Relaxed point defects in HfZrO4 (P21/c)

Each is one defect in a periodic cell, named by the atoms that it adds and removes. Nearby atoms may have rearranged, and its site needn't be the most stable one. Unless it was free, the lattice is the bulk crystal's, which may come from another functional.

Mn in place of one Hf atom (Hf23MnO96Zr24, atomic moments summing to 2.9 μB), loosely relaxed in r2SCAN:
144
Lattice="4.4843 4.8531 -10.7708 -11.6684 4.8531 -0.0116 7.184 4.8531 10.7824" pbc="T T T"
O -5.611 8.815 -10.062
O -2.601 8.257 -9.938
O 4.546 5.775 -9.043
O 1.67 6.362 -8.874
Zr 0.435 4.856 -8.079
Hf -2.486 7.292 -8.087
Hf 3.366 7.257 -8.095
Zr -5.428 9.713 -8.15
O -6.62 8.226 -7.286
O -0.803 8.213 -7.279
O -3.72 8.762 -7.273
O 2.132 3.898 -7.243
O 0.556 5.775 -6.183
O -2.377 6.332 -6.233
O 3.471 6.293 -6.244
O -5.285 10.635 -6.233
Hf 2.228 4.836 -5.379
Hf -3.592 4.853 -5.391
Zr -6.511 7.28 -5.397
Zr -0.682 7.285 -5.389
Zr 5.149 7.264 -5.384
Hf -3.605 9.718 -5.421
O -1.914 3.923 -4.584
O 3.909 3.912 -4.569
O -4.816 8.241 -4.562
O -1.924 8.787 -4.596
O 3.914 8.773 -4.575
O 1.014 3.363 -4.52
O 1.014 8.236 -4.547
O 6.844 8.222 -4.536
O -3.487 5.805 -3.534
O 2.341 5.804 -3.53
O -0.557 6.35 -3.501
O 5.268 6.33 -3.494
O -6.382 6.352 -3.51
O -3.502 10.665 -3.55
O 2.335 10.675 -3.533
O -0.561 11.233 -3.487
Hf 1.095 2.38 -2.659
Zr -7.619 4.849 -2.703
Zr -1.789 4.85 -2.693
Zr 4.017 4.831 -2.677
Hf -4.707 7.287 -2.704
Hf 1.116 7.282 -2.692
Hf 6.936 7.266 -2.679
Zr -1.807 9.718 -2.708
Zr 4.024 9.721 -2.683
O -3.009 3.329 -1.889
O 2.767 3.319 -1.86
O -5.921 3.893 -1.86
O -3.038 8.218 -1.891
O 2.79 8.214 -1.882
O 8.624 8.217 -1.892
O -5.94 8.751 -1.861
O -0.114 8.751 -1.862
O -0.104 3.888 -1.844
O 5.715 8.749 -1.846
O 1.238 11.16 -0.853
O 1.16 1.392 -0.797
O -7.508 5.776 -0.814
O -1.669 5.785 -0.809
O 4.159 5.783 -0.804
O -4.606 6.326 -0.85
O 1.225 6.321 -0.839
O 7.076 6.331 -0.822
O -1.673 10.65 -0.818
O 4.155 10.653 -0.795
Zr -2.887 2.401 0
Hf 0.005 4.848 0.009
Hf -5.824 4.851 -0.009
Hf 5.834 4.852 0.007
Zr -8.788 7.232 0.009
Zr -2.913 7.28 -0.005
Zr 2.914 7.28 0.005
Zr 8.783 7.324 -0.013
Hf -0.004 9.71 -0.009
Hf 5.825 9.708 0.008
Mn 11.663 9.703 0.015
Zr 2.887 12.158 0
O -4.153 3.905 0.794
O 1.673 3.91 0.817
O -7.074 8.229 0.822
O -1.223 8.238 0.839
O 4.607 8.233 0.85
O -4.157 8.776 0.804
O 1.669 8.774 0.808
O 7.51 8.782 0.813
O -1.156 13.172 0.793
O -1.237 3.398 0.852
O -5.715 5.809 1.845
O 0.105 10.672 1.843
O 0.115 5.808 1.862
O 5.942 5.809 1.861
O -8.625 6.343 1.892
O -2.789 6.345 1.881
O 3.039 6.341 1.891
O 5.921 10.665 1.86
O -2.765 11.243 1.857
O 3.011 11.229 1.889
Zr -4.024 4.838 2.682
Zr 1.808 4.841 2.707
Hf -6.935 7.293 2.678
Hf -1.115 7.277 2.691
Hf 4.708 7.272 2.705
Zr -4.016 9.729 2.677
Zr 1.79 9.709 2.693
Hf -1.093 12.177 2.661
O 0.562 3.323 3.484
O -2.335 3.883 3.532
O 3.503 3.894 3.549
O -5.266 8.229 3.493
O 0.558 8.21 3.501
O 6.383 8.207 3.51
O -2.34 8.755 3.529
O 3.487 8.753 3.534
O -6.844 6.336 4.536
O -1.013 6.322 4.546
O -1.014 11.196 4.517
O -3.913 5.785 4.574
O 1.924 5.772 4.596
O 4.816 6.318 4.561
O -3.908 10.647 4.569
O 1.914 10.636 4.584
Hf 3.605 4.841 5.421
Hf -2.242 4.853 5.385
Zr -5.15 7.294 5.382
Zr 0.683 7.274 5.388
Zr 6.512 7.279 5.397
Hf -2.228 9.722 5.378
O 5.286 3.923 6.234
O 2.378 8.227 6.233
O -3.47 8.266 6.243
O -0.556 8.784 6.182
O -2.131 10.661 7.24
O 3.72 5.797 7.272
O 0.803 6.346 7.278
O 6.62 6.333 7.286
Zr 5.43 4.843 8.148
Hf -3.368 7.301 8.094
Hf 2.487 7.266 8.087
O -1.671 8.197 8.873
O -4.55 8.78 9.04
O 2.602 6.301 9.938
O 5.613 5.74 10.066
